Relaxed structures: Pnma YF3(010) on Pnma Sb2S3(100)

3 cells of YF3(010) on 2 of Sb2S3(100), with [101] along [010]; the film is strained by +4.9% and −0.9% in the plane and −0.8% along its normal. The learned potential PET-MAD placed the film on the substrate, for up to three pairs of terminations. DFT then relaxed up to 6 Å on each side of the interface, with the rest of the substrate held and the rest of the film rigid, and the same atoms of each slab alone.

The strained slab of Pnma YF3(010) alone (108 F and 36 Y atoms), relaxed in r2SCAN+rVV10:
144
Lattice="7.6777 0 0 0 11.2201 0 0 0 33.6" pbc="T T F"
F 0.67 1.99 7.079
F 3.735 3.172 7.06
F 5.792 5.731 7.08
F 1.173 6.916 7.059
F 3.228 9.474 7.082
F 6.288 10.654 7.06
F 2.529 0.709 8.202
F 7.65 4.439 8.2
F 5.087 8.181 8.199
Y 0.277 0.17 8.311
F 5.747 1.626 8.262
Y 1.913 3.366 8.304
Y 5.402 3.909 8.311
F 3.184 5.366 8.258
Y 7.03 7.112 8.304
Y 2.841 7.648 8.31
F 0.622 9.108 8.259
Y 4.469 10.852 8.305
F 0.624 2.004 9.623
F 3.722 3.049 9.627
F 5.745 5.744 9.623
F 1.161 6.79 9.627
F 3.184 9.484 9.623
F 6.278 10.529 9.628
F 4.109 0.514 10.416
F 6.112 3.28 10.424
F 1.551 4.254 10.415
F 3.552 7.019 10.423
F 6.668 7.994 10.415
F 0.992 10.759 10.423
F 6.577 1.023 11.722
F 2.257 1.781 11.731
Y 4.409 2.419 11.714
Y 0.281 2.848 11.718
F 4.018 4.763 11.723
F 7.376 5.521 11.731
Y 1.849 6.159 11.714
Y 5.399 6.588 11.718
F 1.459 8.503 11.723
F 4.816 9.261 11.731
Y 6.967 9.899 11.714
Y 2.84 10.328 11.718
F 4.156 0.504 12.981
F 6.108 3.304 12.989
F 1.597 4.244 12.981
F 3.549 7.044 12.989
F 6.715 7.984 12.981
F 0.989 10.784 12.989
F 0.587 2.059 13.839
F 3.755 3 13.832
F 5.705 5.799 13.839
F 1.196 6.74 13.832
F 3.146 9.539 13.839
F 6.314 10.48 13.832
Y 0.34 0.141 15.105
F 2.49 0.806 15.107
F 5.848 1.536 15.105
Y 1.904 3.464 15.105
Y 5.458 3.881 15.105
F 7.608 4.546 15.107
F 3.289 5.277 15.105
Y 7.022 7.204 15.105
Y 2.899 7.621 15.105
F 5.049 8.286 15.107
F 0.73 9.017 15.105
Y 4.463 10.944 15.105
F 0.587 2.058 16.373
F 3.754 3.001 16.379
F 5.705 5.798 16.373
F 1.195 6.741 16.379
F 3.146 9.538 16.373
F 6.313 10.481 16.379
F 4.155 0.503 17.228
F 6.108 3.304 17.223
F 1.596 4.243 17.228
F 3.549 7.044 17.223
F 6.715 7.983 17.228
F 0.989 10.784 17.223
F 6.57 1.028 18.492
F 2.255 1.758 18.497
Y 4.404 2.42 18.495
Y 0.28 2.835 18.495
F 4.011 4.768 18.492
F 7.373 5.498 18.497
Y 1.844 6.16 18.495
Y 5.399 6.575 18.495
F 1.452 8.508 18.492
F 4.814 9.238 18.497
Y 6.963 9.9 18.495
Y 2.839 10.315 18.495
F 4.156 0.504 19.761
F 6.108 3.304 19.769
F 1.597 4.244 19.761
F 3.549 7.044 19.769
F 6.715 7.984 19.761
F 0.989 10.784 19.769
F 0.587 2.059 20.619
F 3.755 3 20.612
F 5.705 5.799 20.619
F 1.196 6.74 20.612
F 3.146 9.539 20.619
F 6.314 10.48 20.612
Y 0.338 0.14 21.896
F 2.489 0.787 21.877
F 5.85 1.54 21.882
Y 1.902 3.461 21.891
Y 5.457 3.88 21.896
F 7.607 4.527 21.877
F 3.29 5.28 21.882
Y 7.02 7.201 21.891
Y 2.897 7.62 21.896
F 5.048 8.267 21.877
F 0.731 9.02 21.882
Y 4.461 10.941 21.891
F 0.634 2.052 23.189
F 3.755 3.021 23.181
F 5.752 5.792 23.189
F 1.196 6.761 23.181
F 3.193 9.532 23.189
F 6.314 10.501 23.181
F 4.121 0.559 23.994
F 6.141 3.259 23.99
F 1.562 4.299 23.994
F 3.581 6.999 23.99
F 6.681 8.039 23.994
F 1.022 10.739 23.99
Y 4.457 2.395 25.305
Y 0.273 2.927 25.314
Y 1.898 6.135 25.305
Y 5.391 6.667 25.314
Y 7.016 9.875 25.305
Y 2.832 10.407 25.314
F 6.677 0.939 25.355
F 2.214 1.853 25.423
F 4.117 4.679 25.355
F 7.332 5.593 25.423
F 1.558 8.419 25.355
F 4.773 9.333 25.423
F 4.07 0.566 26.549
F 1.511 4.306 26.549
F 6.63 8.046 26.549
F 6.123 3.123 26.567
F 3.564 6.863 26.567
F 1.005 10.603 26.567
